Relaxed structures: Fm-3m CaO(100) on Pbam Pb3O4(100)

3 cells of CaO(100) on 1 of Pb3O4(100), with [011] along [001]; the film is strained by +1.5% and −2.8% in the plane and +0.5% along its normal. The learned potential PET-MAD placed the film on the substrate, for up to three pairs of terminations. DFT then relaxed up to 6 Å on each side of the interface, with the rest of the substrate held and the rest of the film rigid, and the same atoms of each slab alone.

The interface (24 Ca, 52 O and 21 Pb atoms), relaxed in r2SCAN+rVV10:
97
Lattice="3.439 0 0 0 9.8833 0 0 0 56" pbc="T T F"
O 1.724 1.006 7.219
O 0.002 8.006 7.25
Pb 0.003 0.054 8.135
Pb 1.721 6.942 8.23
Pb 1.721 3.101 8.269
O 0.003 1.98 9.27
O 1.72 8.987 9.313
O 1.72 4.048 10.512
O 3.436 6.847 10.599
Pb 1.723 1.833 11.595
Pb 0 4.949 11.627
Pb 1.717 8.053 11.63
O 0 3.029 12.629
O 1.72 5.833 12.726
O 1.72 0.891 13.915
O 0 7.971 14.012
Pb 0 0 15.022
Pb 1.72 3.094 14.97
Pb 1.72 6.789 15.075
O 0 1.912 16.033
O 1.72 8.992 16.13
O 1.72 4.051 17.319
O 0 6.854 17.416
Pb 1.72 1.848 18.374
Pb 0 4.942 18.426
Pb 1.72 8.036 18.479
O 0 3.029 19.437
O 1.72 5.833 19.534
O 1.72 0.891 20.723
O 0 7.971 20.82
Pb 0 0 21.83
Pb 1.72 3.094 21.778
Pb 1.72 6.789 21.883
O 0 1.912 22.841
O 1.72 8.992 22.938
O 1.72 4.051 24.127
O 0 6.854 24.224
Pb 1.704 1.844 25.162
Pb 3.434 4.941 25.234
Pb 1.716 8.019 25.294
O 3.426 3.031 26.243
O 1.713 5.821 26.345
O 1.595 0.91 27.491
O 0.01 7.898 27.618
Pb 1.459 3.022 28.531
Pb 3.415 9.856 28.646
Pb 1.697 6.792 28.69
O 3.209 1.902 29.53
O 1.746 8.909 29.604
Ca 2.306 1.906 31.88
O 0.59 3.613 31.921
O 0.527 6.852 31.871
Ca 2.22 8.548 31.93
O 0.515 0.28 32.038
Ca 2.278 5.219 31.962
Ca 0.538 0.29 34.317
O 2.269 1.947 34.306
Ca 0.553 3.564 34.299
O 2.265 5.232 34.287
Ca 0.536 6.883 34.306
O 2.252 8.501 34.318
O 0.542 0.285 36.701
Ca 2.261 1.932 36.701
O 0.542 3.579 36.701
Ca 2.261 5.226 36.701
O 0.542 6.874 36.701
Ca 2.261 8.521 36.701
Ca 0.542 0.285 39.11
O 2.261 1.932 39.11
Ca 0.542 3.579 39.11
O 2.261 5.226 39.11
Ca 0.542 6.874 39.11
O 2.261 8.521 39.11
O 0.542 0.285 41.519
Ca 2.261 1.932 41.519
O 0.542 3.579 41.519
Ca 2.261 5.226 41.519
O 0.542 6.874 41.519
Ca 2.261 8.521 41.519
Ca 0.542 0.285 43.928
O 2.261 1.932 43.928
Ca 0.542 3.579 43.928
O 2.261 5.226 43.928
Ca 0.542 6.874 43.928
O 2.261 8.521 43.928
O 0.541 0.285 46.313
Ca 2.261 1.931 46.325
O 0.541 3.579 46.313
Ca 2.261 5.225 46.325
O 0.541 6.874 46.313
Ca 2.261 8.52 46.325
Ca 0.542 0.282 48.699
O 2.261 1.929 48.665
Ca 0.542 3.576 48.699
O 2.261 5.224 48.665
Ca 0.542 6.871 48.699
O 2.261 8.518 48.665

The strained slab of Fm-3m CaO(100) alone (24 Ca and 24 O atoms), relaxed in r2SCAN+rVV10:
48
Lattice="3.439 0 0 0 9.8833 0 0 0 30.24" pbc="T T F"
Ca 2.216 1.922 6.746
Ca 2.216 5.216 6.746
Ca 2.216 8.51 6.746
O 0.496 0.274 6.768
O 0.496 3.569 6.768
O 0.496 6.863 6.768
Ca 0.496 0.275 9.114
O 2.215 1.922 9.104
Ca 0.496 3.569 9.114
O 2.215 5.217 9.104
Ca 0.496 6.863 9.114
O 2.215 8.511 9.104
O 0.496 0.276 11.507
Ca 2.215 1.923 11.507
O 0.496 3.57 11.507
Ca 2.215 5.217 11.507
O 0.496 6.864 11.507
Ca 2.215 8.512 11.507
Ca 0.496 0.276 13.916
O 2.215 1.923 13.916
Ca 0.496 3.57 13.916
O 2.215 5.217 13.916
Ca 0.496 6.864 13.916
O 2.215 8.512 13.916
O 0.496 0.276 16.325
Ca 2.215 1.923 16.325
O 0.496 3.57 16.325
Ca 2.215 5.217 16.325
O 0.496 6.864 16.325
Ca 2.215 8.512 16.325
Ca 0.496 0.276 18.734
O 2.215 1.923 18.734
Ca 0.496 3.57 18.734
O 2.215 5.217 18.734
Ca 0.496 6.864 18.734
O 2.215 8.512 18.734
O 0.495 0.276 21.12
Ca 2.216 1.922 21.131
O 0.495 3.57 21.12
Ca 2.216 5.216 21.131
O 0.495 6.864 21.12
Ca 2.216 8.511 21.131
Ca 0.497 0.273 23.505
O 2.215 1.92 23.471
Ca 0.497 3.567 23.505
O 2.215 5.215 23.471
Ca 0.497 6.862 23.505
O 2.215 8.509 23.471
